Relaxed point defects in SrRh3Co3As4 (P-6m2)

Each is one defect in a periodic cell, named by the atoms that it adds and removes. Nearby atoms may have rearranged, and its site needn't be the most stable one. Unless it was free, the lattice is the bulk crystal's, which may come from another functional.

One interstitial H atom (As8Co6HRh6Sr2, net moment 0.1 μB), relaxed in r2SCAN with the lattice free:
23
Lattice="7.0803 -0.035 0.0776 0.085 -0.0108 7.7394 -10.4626 -6.0537 11.5014" pbc="T T T"
As 0.086 -2.246 5.819
Co -2.129 -1.26 5.791
Co 2.307 -1.28 5.858
Rh -1.355 -3.284 7.644
As -3.454 -2.034 7.697
Rh 1.512 -3.256 7.804
As -8.519 -4.946 9.545
As -0.015 -2.272 9.546
As -5.388 -4.933 9.648
Co -3.415 -3.547 9.648
Co 2.3 -1.274 9.717
Co 4.932 -1.302 9.692
H 1.52 -1.741 11.03
Rh -6.9 -5.68 11.545
Rh -1.211 -3.263 11.512
Sr -3.383 -6.056 11.563
As -3.291 -2.046 11.602
Rh -5.446 -3.231 11.66
As -8.475 -4.943 13.423
As -5.34 -4.951 13.521
Co -3.356 -3.565 13.511
Sr -3.39 -6.082 15.439
Rh -6.866 -5.703 15.415
